Relaxed structures from a DFT study of these cases:
- an O vacancy with added H near the interface of HfO2 on Si(001)
- an O vacancy near the interface of HfO2 on Si(001)

They can include metastable forms and reference structures, such as a clean host or a free molecule. Learned potentials proposed many of the starting structures, and made any amorphous part.

A periodic cell (H5Hf39O89Si104, net moment 1 μB), relaxed in r2SCAN:
237
Lattice="10.8885 0 0 0 10.8885 0 -0.3885 -0.5417 31.6355" pbc="T T T"
O 1.347 9.355 0.158
O 1.212 4.153 0.263
Si 7.65 8.378 0.389
Si 0.172 10.48 0.409
Si 5.367 10.702 0.433
Si 2.42 3.072 0.546
Si 7.458 3.176 0.735
Si 5.841 4.971 0.726
Si -0.003 5.187 0.654
Si 2.403 8.22 0.694
Si 1.249 1.316 1.683
Si 9.337 9.477 1.7
Si 6.546 1.335 1.843
Si 9.319 4.024 1.926
Si 3.988 4.107 1.932
Si 6.708 6.793 1.899
Si 3.94 9.498 1.888
Si 1.152 6.747 1.974
Si 8.027 -0.016 3.118
Si 2.566 0.019 3.183
Si 10.742 2.606 3.153
Si 5.3 8.127 3.236
Si 10.643 8.154 3.21
Si 5.233 2.661 3.289
Si 2.603 5.447 3.281
Si 8.069 5.472 3.298
Si 1.207 4.019 4.54
Si 1.173 9.528 4.53
Si 6.681 9.519 4.539
Si 3.889 1.32 4.637
Si 9.37 1.308 4.551
Si 6.647 4.068 4.582
Si 3.93 6.811 4.634
Si 9.398 6.806 4.664
Si 5.307 -0.035 5.931
Si 10.717 -0.03 5.936
Si 8.025 2.697 5.919
Si 10.777 5.405 5.94
Si 2.539 8.177 5.932
Si 2.542 2.7 5.965
Si 5.294 5.428 5.964
Si 8.005 8.173 5.956
Si 1.179 1.337 7.308
Si 6.658 1.34 7.299
Si 3.923 4.065 7.316
Si 9.389 4.059 7.285
Si 1.224 6.781 7.318
Si 6.656 6.807 7.314
Si 3.928 9.51 7.292
Si 9.369 9.51 7.325
Si 2.569 -0.014 8.64
Si 8.041 5.439 8.636
Si 8.008 -0.016 8.682
Si 5.294 2.703 8.664
Si 10.731 2.711 8.669
Si 2.586 5.429 8.692
Si 10.732 8.139 8.67
Si 5.277 8.153 8.668
Si 3.904 1.347 10.017
Si 9.374 1.357 10.029
Si 1.215 4.058 10.045
Si 6.676 4.093 9.99
Si 9.387 6.77 10.045
Si 1.226 9.508 10.006
Si 6.622 9.52 10.044
Si 3.955 6.785 10.054
Si -0.119 0.002 11.349
Si 5.25 0.017 11.392
Si 2.565 2.69 11.415
Si 8.026 2.753 11.356
Si -0.11 5.431 11.412
Si 5.33 5.411 11.392
Si 7.973 8.111 11.365
Si 2.578 8.153 11.374
Si 9.371 9.511 12.609
Si 6.588 1.47 12.687
Si 3.969 4.045 12.747
Si 1.204 1.333 12.803
Si 9.414 4.059 12.755
Si 1.295 6.768 12.773
Si 6.655 6.752 12.807
Si 3.891 9.528 12.756
Si 7.999 0.056 13.819
Si -0.17 8.161 13.947
Si 2.705 5.412 14.133
Si 8.07 5.38 14.141
Si 5.228 8.137 14.086
Si 2.549 -0.032 14.175
Si -0.126 2.732 14.161
Si 5.284 2.755 14.198
Si 6.668 9.624 15.164
Si 9.232 1.335 15.312
Si 9.518 6.761 15.388
Si 1.131 9.423 15.428
Si 1.302 4.094 15.509
Si 3.952 1.287 15.561
Si 6.705 4.114 15.622
Si 3.997 6.794 15.626
Si 8.1 8.3 16.351
Si 10.314 10.584 16.52
Si 2.024 7.631 16.649
Si 0.373 5.877 16.72
Si 5.544 0.005 16.756
Si 7.69 2.315 16.804
Si 2.877 2.933 16.84
Si 5.869 5.955 16.943
H 3.947 3.953 17.141
O 6.881 7.39 17.171
O 9.155 9.446 17.164
O 6.603 1.156 17.334
O 10.58 0.394 18.006
H 8.393 2.819 18.01
H 2.216 8.096 18.044
O 5.014 9.883 17.971
O -0.029 5.429 18.23
O 2.437 2.424 18.368
O 5.749 5.813 18.587
Hf 5.942 8.014 19.129
O 7.722 8.902 19.279
Hf 9.219 10.215 19.265
Hf 1.002 1.41 19.428
O 1.667 10.31 19.513
O 3.896 7.885 19.615
Hf 3.65 9.994 19.683
O 10.567 2.832 19.772
O 8.535 6.132 19.846
O 8.065 0.86 19.865
O 4.311 1.034 19.957
O 5.941 2.998 20.026
Hf 10.093 4.849 19.954
Hf 3.909 3.133 20.264
O 10.106 8.736 20.271
O 2.472 4.549 20.506
Hf 6.812 4.936 20.46
O 8.484 3.75 20.642
O 5.495 9.696 20.595
O 10.483 0.371 20.751
Hf 6.231 0.881 20.761
O 6.505 7.165 20.82
O 2.065 1.955 21.071
O 4.805 5.048 21.072
Hf 3.307 6.596 21.155
Hf 8.41 7.841 21.181
Hf 9.202 1.984 21.365
O 0.325 5.263 21.537
Hf 0.841 9.576 21.461
O 1.501 7.633 21.573
O 2.929 10.048 21.616
O 7.657 9.832 21.833
O 7.298 1.911 22.17
O 4.041 2.849 22.268
Hf 1.63 3.797 22.298
O 9.13 6.335 22.412
O 4.388 7.655 22.351
O 6.898 4.924 22.503
O 5.233 0.423 22.626
O -0.247 2.811 22.556
Hf 3.183 0.83 22.75
Hf 5.71 9.068 22.739
O 10.173 8.715 22.818
O 3.021 5.417 22.944
Hf 0.156 6.753 23.001
Hf 5.011 4.52 23.241
O 1.06 -0.26 23.25
O 7.43 7.953 23.275
O 9.214 0.754 23.378
O 2.021 2.238 23.677
Hf 8.619 9.741 23.717
Hf 7.837 5.996 24.027
Hf 0.194 1.463 24.091
Hf 6.788 1.474 24.093
O 0.854 5.025 24.061
O 1.629 7.717 24.345
O 5.985 3.233 24.404
O 6.696 10.341 24.393
O 3.291 -0.269 24.496
O 5.728 5.987 24.518
O 9.931 6.648 24.838
O 4.983 8.589 24.754
Hf 2.615 5.984 24.961
O 3.668 4.231 25.101
O 8.549 4.406 25.215
Hf 1.652 9.559 25.282
O 0.25 2.848 25.542
O 5.134 1.316 25.589
O 8.876 9.602 25.701
O 0.719 0.385 25.792
O 8.001 1.501 25.758
Hf 10.516 4.791 25.776
O 7.655 7.022 25.858
Hf 4.774 10.26 25.904
Hf 5.682 7.253 26.107
Hf 4.392 2.979 26.415
O 3.664 6.831 26.489
O 1.413 5.652 26.552
Hf 9.413 7.759 26.581
O 0.356 8.69 26.739
O 3.053 9.485 26.795
Hf 7.804 3.277 26.856
O 5.947 4.178 26.896
O 6.237 9.197 27.045
Hf 8.016 -0.147 27.314
O 2.517 2.683 27.346
Hf 0.487 1.816 27.367
O 9.782 3.372 27.361
O 9.898 5.981 27.515
O 4.498 0.317 27.948
O 9.825 0.488 27.868
O 7.098 1.686 28.012
Hf 2.345 6.666 28.131
O 6.126 6.728 28.119
O 8.901 8.892 28.218
O 1.439 0.214 28.552
O 7.833 4.313 28.743
O 3.685 5.281 28.679
Hf -0.065 9.716 28.706
O 4.744 2.942 28.764
Hf 3.132 9.928 28.833
Hf 5.864 4.883 28.887
Hf 10.1 4.617 29.031
O 1.647 8.46 29.009
O 0.54 2.967 29.095
O 6.943 -0.451 29.192
Hf 2.515 3.613 29.163
O 1.21 5.363 29.184
O 4.381 8.427 29.233
Hf 6.37 8.471 29.195
Hf 5.644 1.158 29.289
O 7.501 7.353 30.494
O 10.218 10.239 30.525
O 4.427 -0.051 30.643
O 2.793 2.422 30.743
O 5.375 4.86 30.8
H 7.267 2.295 30.885
O 9.785 5.117 30.918
H 2.667 7.002 31.172
O 6.093 9.011 31.569

A periodic cell (H5Hf39O89Si104, net moment 1 μB), relaxed in r2SCAN:
237
Lattice="10.8885 0 0 0 10.8885 0 -0.3885 -0.5417 31.6355" pbc="T T T"
O 1.303 9.321 0.151
O 1.18 4.128 0.265
Si 7.63 8.365 0.375
Si 0.149 10.466 0.396
Si 5.349 10.696 0.412
Si 2.398 3.057 0.53
Si 10.861 5.173 0.645
Si 7.43 3.161 0.722
Si 5.816 4.957 0.715
Si 2.375 8.198 0.672
Si 1.227 1.296 1.667
Si 9.312 9.461 1.684
Si 6.522 1.318 1.828
Si 9.29 4.006 1.908
Si 3.962 4.089 1.918
Si 6.683 6.778 1.885
Si 3.914 9.481 1.857
Si 1.13 6.727 1.962
Si 7.996 -0.04 3.098
Si 10.71 2.581 3.128
Si 2.538 -0.008 3.16
Si 5.264 8.105 3.212
Si 10.613 8.131 3.189
Si 5.202 2.636 3.269
Si 2.571 5.42 3.264
Si 8.037 5.449 3.281
Si 9.338 1.283 4.526
Si 1.17 3.992 4.515
Si 1.142 9.501 4.506
Si 6.647 9.495 4.513
Si 3.858 1.291 4.612
Si 6.612 4.041 4.559
Si 3.896 6.785 4.611
Si 9.366 6.782 4.64
Si 5.271 -0.066 5.906
Si 10.681 -0.06 5.907
Si 2.502 2.666 5.933
Si 7.986 2.665 5.893
Si 5.25 5.392 5.937
Si 10.738 5.375 5.915
Si 2.5 8.146 5.907
Si 7.966 8.144 5.928
Si 1.141 1.306 7.276
Si 6.619 1.307 7.273
Si 3.875 4.026 7.288
Si 9.346 4.028 7.255
Si 1.183 6.749 7.292
Si 6.613 6.772 7.275
Si 3.89 9.476 7.262
Si 9.331 9.481 7.296
Si 2.527 -0.05 8.607
Si 5.245 2.662 8.635
Si 10.687 2.676 8.634
Si 7.988 5.404 8.6
Si 5.232 8.107 8.631
Si 10.686 8.104 8.642
Si 7.968 -0.052 8.657
Si 2.533 5.386 8.666
Si 3.861 1.298 9.993
Si 9.334 1.327 9.998
Si 1.154 4.019 10.022
Si 6.619 4.06 9.951
Si 3.911 6.738 10.017
Si 9.33 6.734 10.006
Si 1.188 9.472 9.971
Si 6.58 9.466 10.004
Si 10.732 -0.034 11.318
Si 7.969 2.725 11.315
Si 2.534 8.104 11.338
Si 7.92 8.064 11.347
Si 5.203 -0.062 11.361
Si 2.516 2.65 11.382
Si 5.276 5.368 11.372
Si 10.692 5.387 11.388
Si 6.545 1.41 12.618
Si 9.33 9.471 12.572
Si 3.906 4.001 12.724
Si 1.22 6.733 12.72
Si 3.86 9.436 12.744
Si 1.163 1.295 12.774
Si 9.306 4.041 12.751
Si 6.598 6.706 12.797
Si 7.962 0.028 13.788
Si 10.666 8.122 13.942
Si 2.52 -0.096 14.137
Si 5.226 2.667 14.147
Si 10.692 2.708 14.109
Si 2.62 5.369 14.11
Si 5.195 8.063 14.131
Si 7.964 5.348 14.2
Si 6.663 9.58 15.137
Si 9.21 1.309 15.28
Si 9.444 6.751 15.404
Si 1.107 9.391 15.407
Si 3.912 1.215 15.53
Si 1.217 4.042 15.478
Si 6.554 4.011 15.614
Si 3.913 6.697 15.639
Si 8.123 8.365 16.425
Si 10.349 -0.264 16.531
Si 5.54 -0.031 16.744
Si 2.728 2.791 16.737
Si 0.321 5.847 16.703
Si 1.973 7.597 16.65
Si 7.662 2.286 16.776
Si 5.219 5.293 17.154
O 9.195 9.512 17.185
O 6.607 1.107 17.316
O 6.992 7.703 17.346
H 4.169 4.261 17.58
O 10.638 0.457 17.99
H 8.373 2.819 17.964
O 5.012 9.891 17.976
H 2.139 8.026 18.06
O -0.012 5.419 18.224
O 2.498 2.464 18.352
O 5.835 5.834 18.589
Hf 6.013 8.031 19.072
Hf 9.277 10.258 19.283
Hf 1.051 1.447 19.44
O 7.761 9.016 19.426
O 1.712 10.343 19.519
O 3.931 7.895 19.591
Hf 3.699 10.005 19.709
O 10.612 2.865 19.776
O 8.121 0.911 19.875
O 8.613 6.189 19.864
O 4.373 1.058 19.972
O 5.993 3.053 20.006
Hf 10.137 4.885 19.976
Hf 3.979 3.163 20.264
O 10.159 8.778 20.287
O 2.52 4.573 20.503
Hf 6.857 4.986 20.461
O 5.514 9.719 20.629
O 8.532 3.797 20.652
O 10.534 0.416 20.757
Hf 6.291 0.86 20.787
O 6.559 7.171 20.797
O 2.117 1.986 21.073
O 4.847 5.08 21.081
Hf 3.353 6.629 21.148
Hf 8.433 7.885 21.182
Hf 9.236 2.029 21.373
O 0.379 5.306 21.546
Hf 0.881 9.611 21.473
O 1.542 7.673 21.584
O 2.965 10.082 21.635
O 7.627 9.946 21.902
O 7.328 1.955 22.175
O 4.091 2.88 22.276
Hf 1.68 3.834 22.296
O 4.432 7.681 22.345
O 9.169 6.371 22.425
O 6.936 4.959 22.511
O -0.202 2.85 22.556
O 5.269 0.464 22.659
Hf 3.221 0.872 22.756
O 10.193 8.762 22.83
Hf 5.725 9.111 22.767
O 3.059 5.447 22.948
Hf 0.188 6.793 23.007
Hf 5.052 4.552 23.244
O 1.091 -0.224 23.261
O 7.458 7.998 23.264
O 9.25 0.795 23.388
O 2.061 2.277 23.682
Hf 8.641 9.787 23.729
Hf 7.869 6.036 24.025
Hf 0.23 1.502 24.09
Hf 6.801 1.509 24.09
O 0.885 5.063 24.065
O 6.043 3.279 24.42
O 1.659 7.751 24.353
O 3.319 -0.239 24.499
O 5.755 6.023 24.519
O 6.702 10.378 24.461
O 9.963 6.684 24.846
O 4.993 8.612 24.76
Hf 2.643 6.012 24.961
O 3.697 4.26 25.106
O 8.575 4.448 25.218
Hf 1.678 9.595 25.28
O 0.276 2.883 25.544
O 5.134 1.364 25.579
O 8.898 9.638 25.712
O 0.742 0.421 25.796
O 8.021 1.533 25.76
Hf 10.542 4.826 25.776
O 7.677 7.066 25.853
Hf 4.809 10.299 25.898
Hf 5.7 7.278 26.108
Hf 4.397 3.009 26.428
O 3.685 6.856 26.496
O 1.437 5.682 26.557
Hf 9.435 7.79 26.582
O 0.374 8.727 26.742
Hf 7.815 3.306 26.836
O 3.077 9.509 26.79
O 5.957 4.206 26.905
O 6.25 9.215 27.059
Hf 8.031 -0.12 27.313
Hf 0.496 1.845 27.364
O 2.525 2.713 27.351
O 9.792 3.398 27.357
O 9.916 6.01 27.516
O 4.518 0.344 27.938
O 9.838 0.516 27.87
O 7.108 1.712 28.009
Hf 2.365 6.692 28.134
O 6.142 6.746 28.116
O 8.918 8.918 28.221
O 1.454 0.241 28.553
O 7.848 4.335 28.742
O 3.699 5.302 28.679
Hf -0.049 9.741 28.698
O 4.753 2.964 28.771
Hf 3.144 9.953 28.814
Hf 5.883 4.904 28.887
Hf 10.107 4.64 29.022
O 1.661 8.487 29.012
O 0.547 2.995 29.094
O 6.955 -0.43 29.199
Hf 2.523 3.639 29.164
O 1.223 5.388 29.19
O 4.385 8.44 29.225
Hf 6.371 8.492 29.184
Hf 5.66 1.18 29.282
O 7.488 7.346 30.484
O 10.211 10.254 30.518
O 4.425 -0.042 30.63
O 2.783 2.427 30.737
O 5.359 4.862 30.797
H 7.248 2.284 30.874
O 9.772 5.122 30.914
H 2.636 6.976 31.152
O 6.08 9.005 31.563

A periodic cell (H5Hf39O89Si104, charge +1), relaxed in r2SCAN:
237
Lattice="10.8885 0 0 0 10.8885 0 -0.3885 -0.5417 31.6355" pbc="T T T"
O 1.253 9.289 0.154
O 1.156 4.095 0.267
Si 7.598 8.334 0.372
Si 0.128 10.462 0.403
Si 5.318 10.665 0.422
Si 2.394 3.045 0.516
Si 7.4 3.147 0.717
Si 5.784 4.943 0.72
Si 10.859 5.159 0.657
Si 2.341 8.18 0.669
Si 1.216 1.282 1.659
Si 9.28 9.443 1.665
Si 6.495 1.296 1.814
Si 9.265 3.99 1.892
Si 3.934 4.072 1.922
Si 6.655 6.756 1.888
Si 3.877 9.459 1.858
Si 1.114 6.707 1.973
Si 10.681 2.558 3.108
Si 7.96 10.82 3.081
Si 2.504 -0.029 3.156
Si 5.227 8.079 3.203
Si 10.573 8.108 3.172
Si 5.168 2.607 3.255
Si 2.543 5.394 3.267
Si 8.006 5.42 3.271
Si 9.302 1.258 4.499
Si 1.132 3.966 4.501
Si 6.575 4.011 4.538
Si 1.099 9.476 4.486
Si 6.607 9.47 4.496
Si 3.823 1.267 4.6
Si 3.861 6.761 4.6
Si 9.329 6.758 4.625
Si 5.229 -0.096 5.887
Si 10.633 -0.09 5.881
Si 2.459 2.639 5.915
Si 7.944 2.632 5.863
Si 10.694 5.345 5.894
Si 5.206 5.356 5.911
Si 2.452 8.116 5.881
Si 7.92 8.113 5.908
Si 1.091 1.274 7.243
Si 6.576 1.278 7.245
Si 9.297 3.994 7.223
Si 6.561 6.732 7.243
Si 3.839 9.444 7.23
Si 3.828 4.001 7.267
Si 1.135 6.721 7.264
Si 9.282 9.453 7.27
Si 2.469 -0.088 8.566
Si 7.915 -0.083 8.627
Si 5.198 2.63 8.603
Si 10.63 2.635 8.597
Si 2.474 5.357 8.638
Si 7.931 5.361 8.562
Si 5.173 8.064 8.587
Si 10.634 8.071 8.611
Si 3.802 1.261 9.937
Si 6.573 4.017 9.926
Si 1.126 9.445 9.939
Si 6.521 9.419 9.948
Si 9.282 1.29 9.97
Si 1.084 3.984 9.977
Si 3.846 6.713 9.984
Si 9.262 6.699 9.956
Si 5.139 -0.114 11.286
Si 10.664 -0.078 11.295
Si 2.443 2.6 11.314
Si 7.918 2.675 11.297
Si 5.218 5.338 11.317
Si 10.596 5.337 11.333
Si 7.865 8.034 11.297
Si 2.462 8.078 11.307
Si 6.504 1.299 12.55
Si 3.849 3.942 12.623
Si 1.093 6.712 12.642
Si 9.263 9.421 12.554
Si 1.095 1.266 12.731
Si 9.236 4.007 12.744
Si 6.541 6.679 12.734
Si 3.782 9.436 12.698
Si 7.899 -0.051 13.801
Si 2.477 5.291 13.937
Si 10.564 8.065 13.944
Si 5.159 2.555 13.998
Si 5.176 8.088 14.043
Si 2.435 -0.116 14.111
Si 10.633 2.663 14.088
Si 7.882 5.344 14.169
Si 6.61 9.524 15.202
Si 9.154 1.262 15.266
Si 3.621 6.818 15.297
Si 6.468 3.886 15.44
Si 1.158 4.031 15.421
Si 9.337 6.714 15.444
Si 0.996 9.384 15.373
Si 3.843 1.209 15.465
H 4.425 5.979 16.398
Si 10.261 10.583 16.549
Si 1.856 7.605 16.611
Si 8.018 8.283 16.556
Si 5.475 0.007 16.715
Si 7.61 2.284 16.713
Si 2.825 2.942 16.692
Si 0.258 5.813 16.687
Si 4.703 4.384 16.926
O 9.128 9.469 17.224
O 6.543 1.141 17.285
O 6.906 7.583 17.514
H 8.279 2.902 17.887
O 10.637 0.433 17.976
H 2.295 7.959 17.981
O 4.974 9.967 17.975
O 0.017 5.384 18.217
O 2.486 2.511 18.26
O 4.893 4.512 18.504
Hf 6.02 8.285 19.183
Hf 9.345 10.319 19.348
Hf 1.122 1.502 19.436
O 7.817 9.09 19.47
O 1.748 10.385 19.506
O 3.973 7.994 19.605
O 10.641 2.863 19.748
Hf 3.721 10.148 19.743
O 8.186 0.966 19.933
O 8.689 6.146 19.906
O 4.431 1.179 19.958
Hf 10.236 4.874 20.019
Hf 4.1 3.325 20.171
O 6.157 3.031 20.299
O 10.19 8.796 20.342
O 2.613 4.67 20.525
O 6.606 7.104 20.645
O 5.578 9.832 20.634
Hf 7.003 4.943 20.667
O 10.612 0.432 20.776
O 8.679 3.81 20.821
Hf 6.361 0.999 20.865
O 2.152 2.047 21.058
O 4.961 5.155 21.139
Hf 3.437 6.701 21.174
Hf 8.472 7.892 21.194
Hf 9.348 2.016 21.47
Hf 0.939 9.649 21.52
O 0.468 5.336 21.576
O 1.619 7.722 21.603
O 3.021 10.157 21.649
O 7.698 9.972 21.933
O 7.469 1.954 22.316
O 4.061 3.01 22.276
Hf 1.815 3.879 22.327
O 4.558 7.766 22.33
O 9.229 6.413 22.45
O -0.076 2.879 22.576
O 7.024 4.935 22.633
O 5.317 0.567 22.69
Hf 3.28 0.958 22.771
Hf 5.786 9.218 22.842
O 10.289 8.803 22.881
O 3.121 5.56 22.978
Hf 0.262 6.823 23.026
O 7.493 8.014 23.234
O 1.186 -0.165 23.286
Hf 5.06 4.613 23.293
O 9.413 0.786 23.409
O 2.155 2.333 23.741
Hf 8.721 9.822 23.748
Hf 0.325 1.56 24.141
O 0.953 5.112 24.103
Hf 7.956 6.09 24.096
Hf 6.84 1.554 24.197
O 1.711 7.812 24.362
O 3.404 -0.182 24.513
O 5.946 3.278 24.48
O 6.775 10.42 24.463
O 5.844 6.06 24.559
O 5.06 8.66 24.788
O 10.02 6.722 24.869
Hf 2.681 6.094 25.012
O 3.734 4.355 25.123
O 8.628 4.489 25.289
Hf 1.735 9.656 25.29
O 0.342 2.944 25.584
O 5.234 1.365 25.707
O 8.937 9.687 25.74
O 0.828 0.482 25.834
O 8.094 1.589 25.8
Hf -0.274 4.881 25.82
O 7.749 7.15 25.871
Hf 4.826 10.323 25.97
Hf 5.766 7.317 26.134
Hf 4.493 3.083 26.408
O 3.749 6.937 26.518
O 1.497 5.766 26.613
Hf 9.515 7.846 26.613
O 0.425 8.804 26.742
O 3.095 9.568 26.821
Hf 7.913 3.34 26.935
O 6.054 4.24 26.94
O 6.283 9.237 27.1
Hf 8.093 -0.103 27.364
Hf 0.576 1.899 27.401
O 2.617 2.752 27.354
O 9.889 3.464 27.413
O 9.979 6.069 27.557
O 9.896 0.576 27.888
O 4.57 0.331 28.004
O 7.181 1.72 28.068
O 6.205 6.768 28.125
Hf 2.498 6.772 28.197
O 8.99 8.972 28.243
O 1.506 0.297 28.598
O 3.802 5.321 28.647
Hf -0.003 9.795 28.725
O 4.833 2.979 28.792
O 7.914 4.353 28.803
Hf 5.962 4.932 28.927
Hf 3.162 10.002 28.874
O 1.67 8.542 29.047
O 0.658 3.053 29.117
Hf 10.248 4.711 29.062
O 6.984 -0.44 29.247
Hf 2.639 3.671 29.169
O 1.341 5.444 29.239
O 4.32 8.36 29.17
Hf 6.324 8.502 29.208
Hf 5.721 1.194 29.322
O 7.444 7.317 30.477
O 10.219 10.302 30.531
O 4.404 -0.092 30.626
O 2.826 2.439 30.748
O 5.322 4.869 30.81
H 7.233 2.278 30.869
O 9.809 5.169 30.932
H 2.614 6.965 31.153
O 6.033 8.964 31.558

A periodic cell (H5Hf39O89Si104, charge +1), relaxed in r2SCAN:
237
Lattice="10.8885 0 0 0 10.8885 0 -0.3885 -0.5417 31.6355" pbc="T T T"
O 1.317 9.342 0.151
O 1.201 4.146 0.255
Si 7.633 8.365 0.375
Si 0.156 10.479 0.406
Si 5.346 10.689 0.421
Si 2.41 3.067 0.533
Si 7.439 3.169 0.721
Si 5.824 4.965 0.72
Si 10.877 5.183 0.651
Si 2.381 8.211 0.678
Si 1.237 1.31 1.671
Si 9.317 9.469 1.683
Si 6.529 1.323 1.823
Si 9.304 4.013 1.906
Si 3.971 4.099 1.923
Si 6.692 6.784 1.889
Si 3.918 9.487 1.872
Si 1.139 6.739 1.968
Si 8.005 -0.03 3.098
Si 10.724 2.595 3.133
Si 2.548 0.009 3.166
Si 5.279 8.116 3.218
Si 10.621 8.145 3.191
Si 5.215 2.647 3.27
Si 2.585 5.435 3.268
Si 8.053 5.459 3.279
Si 9.35 1.295 4.525
Si 1.186 4.007 4.521
Si 1.151 9.517 4.506
Si 6.66 9.507 4.518
Si 3.871 1.307 4.616
Si 6.629 4.055 4.557
Si 3.91 6.799 4.613
Si 9.378 6.794 4.643
Si 5.286 -0.049 5.908
Si 10.695 -0.043 5.909
Si 2.521 2.686 5.94
Si 8.003 2.681 5.891
Si 5.271 5.411 5.935
Si 10.754 5.391 5.917
Si 2.514 8.164 5.905
Si 7.981 8.156 5.933
Si 1.156 1.323 7.278
Si 6.636 1.326 7.272
Si 9.364 4.043 7.255
Si 3.902 4.051 7.287
Si 1.2 6.769 7.289
Si 6.628 6.787 7.285
Si 3.902 9.496 7.262
Si 9.347 9.496 7.296
Si 2.543 -0.03 8.61
Si 5.271 2.687 8.636
Si 10.707 2.696 8.638
Si 8.007 5.412 8.606
Si 5.248 8.135 8.632
Si 10.706 8.124 8.642
Si 7.986 -0.032 8.653
Si 2.561 5.415 8.658
Si 3.88 1.33 9.984
Si 9.351 1.341 9.998
Si 1.191 4.043 10.007
Si 6.651 4.066 9.973
Si 3.929 6.768 10.019
Si 9.349 6.75 9.999
Si 1.2 9.494 9.976
Si 6.593 9.5 10.004
Si 10.744 -0.011 11.325
Si 8.003 2.721 11.346
Si 2.554 8.14 11.345
Si 7.934 8.086 11.33
Si 5.226 -0.004 11.361
Si 2.543 2.677 11.379
Si 5.297 5.393 11.364
Si 10.732 5.408 11.366
Si 9.33 9.49 12.566
Si 6.568 1.425 12.679
Si 3.938 4.028 12.72
Si 9.385 4.044 12.735
Si 1.232 6.764 12.711
Si 3.873 9.508 12.73
Si 1.181 1.329 12.77
Si 6.621 6.731 12.779
Si 7.965 -0.004 13.845
Si 10.672 8.152 13.928
Si 2.533 -0.035 14.145
Si 2.631 5.392 14.083
Si 8.032 5.357 14.127
Si 5.205 8.122 14.079
Si -0.151 2.716 14.151
Si 5.273 2.752 14.188
Si 6.658 9.547 15.223
Si 9.214 1.312 15.299
Si 9.476 6.739 15.369
Si 1.07 9.46 15.383
Si 3.934 1.28 15.532
Si 1.28 4.075 15.503
Si 3.795 6.884 15.535
Si 6.699 4.101 15.626
Si 8.105 8.241 16.465
Si 10.286 10.587 16.541
Si 1.895 7.69 16.633
Si 0.331 5.865 16.715
Si 5.53 0.014 16.753
Si 7.693 2.307 16.783
Si 2.874 2.914 16.839
O 4.657 6.316 16.83
H 3.962 3.9 17.151
O 9.168 9.424 17.199
O 6.597 1.157 17.316
Si 6.099 5.721 17.406
O 6.994 7.318 17.381
O 10.591 0.402 18.01
H 8.402 2.807 17.988
H 2.2 8.106 18.022
O 4.994 9.921 17.98
O -0.023 5.426 18.231
O 2.43 2.398 18.354
Hf 5.945 8.164 19.151
O 7.735 8.991 19.327
Hf 9.258 10.252 19.309
Hf 1.015 1.425 19.454
O 1.658 10.31 19.534
O 3.904 7.916 19.604
Hf 3.635 10.033 19.716
O 10.581 2.836 19.776
O 8.096 0.897 19.887
O 8.6 6.139 19.876
O 4.329 1.055 19.968
Hf 10.142 4.853 19.981
O 5.978 2.993 20.06
Hf 3.932 3.152 20.275
O 10.106 8.749 20.316
O 2.481 4.558 20.508
Hf 6.869 4.924 20.479
O 5.508 9.722 20.596
O 8.532 3.766 20.689
O 6.522 7.121 20.702
O 10.503 0.386 20.778
Hf 6.262 0.909 20.785
O 4.831 5.069 20.989
O 2.086 1.967 21.083
Hf 3.336 6.622 21.156
Hf 8.405 7.843 21.184
Hf 9.229 1.995 21.408
Hf 0.856 9.589 21.497
O 0.356 5.288 21.563
O 1.528 7.656 21.584
O 2.955 10.061 21.639
O 7.643 9.88 21.862
O 7.324 1.933 22.202
O 4.045 2.897 22.275
Hf 1.667 3.824 22.323
O 4.455 7.666 22.327
O 9.151 6.371 22.432
O 6.909 4.964 22.509
O 5.244 0.461 22.638
O -0.211 2.835 22.57
Hf 3.194 0.858 22.773
Hf 5.709 9.125 22.793
O 3.058 5.454 22.943
O 10.206 8.751 22.86
Hf 0.18 6.778 23.021
O 7.425 7.97 23.242
O 1.098 -0.219 23.258
Hf 5.031 4.557 23.251
O 9.251 0.768 23.388
O 2.05 2.268 23.702
Hf 8.633 9.765 23.725
Hf 7.863 6.023 24.047
Hf 0.219 1.492 24.114
Hf 6.795 1.501 24.123
O 0.886 5.053 24.075
O 5.985 3.259 24.401
O 1.655 7.745 24.35
O 6.702 10.365 24.418
O 3.318 -0.245 24.506
O 5.754 6.009 24.531
O 4.987 8.611 24.764
O 9.954 6.668 24.851
Hf 2.637 6.014 24.98
O 3.689 4.266 25.106
O 8.566 4.433 25.232
Hf 1.668 9.583 25.298
O 5.149 1.344 25.611
O 0.271 2.878 25.556
O 8.883 9.631 25.709
O 0.742 0.413 25.805
O 8.017 1.53 25.766
Hf 10.54 4.821 25.794
O 7.676 7.072 25.846
Hf 4.783 10.287 25.931
Hf 5.7 7.276 26.119
Hf 4.406 3.011 26.427
O 3.685 6.863 26.499
O 1.435 5.691 26.57
Hf 9.435 7.789 26.593
O 0.368 8.723 26.738
O 3.059 9.511 26.806
Hf 7.829 3.298 26.879
O 5.972 4.195 26.903
O 6.24 9.21 27.058
Hf 8.033 -0.131 27.332
Hf 0.505 1.843 27.382
O 2.535 2.709 27.353
O 9.807 3.404 27.374
O 9.912 6.009 27.525
O 9.838 0.518 27.874
O 4.512 0.327 27.96
O 7.115 1.698 28.026
O 6.149 6.741 28.116
Hf 2.388 6.703 28.156
O 8.921 8.921 28.224
O 1.452 0.242 28.564
O 3.714 5.294 28.672
Hf -0.053 9.743 28.717
O 4.763 2.956 28.767
O 7.852 4.326 28.758
Hf 5.887 4.898 28.896
Hf 3.135 9.955 28.853
Hf 10.132 4.649 29.041
O 1.645 8.491 29.02
O 0.563 2.997 29.103
O 6.944 -0.446 29.203
Hf 2.538 3.637 29.17
O 1.239 5.393 29.197
O 4.348 8.398 29.202
Hf 6.344 8.481 29.201
Hf 5.66 1.173 29.299
O 7.481 7.343 30.48
O 10.21 10.266 30.526
O 4.409 -0.071 30.626
O 2.801 2.425 30.74
O 5.359 4.866 30.8
H 7.247 2.294 30.869
O 9.786 5.14 30.922
H 2.645 6.994 31.156
O 6.068 8.994 31.552
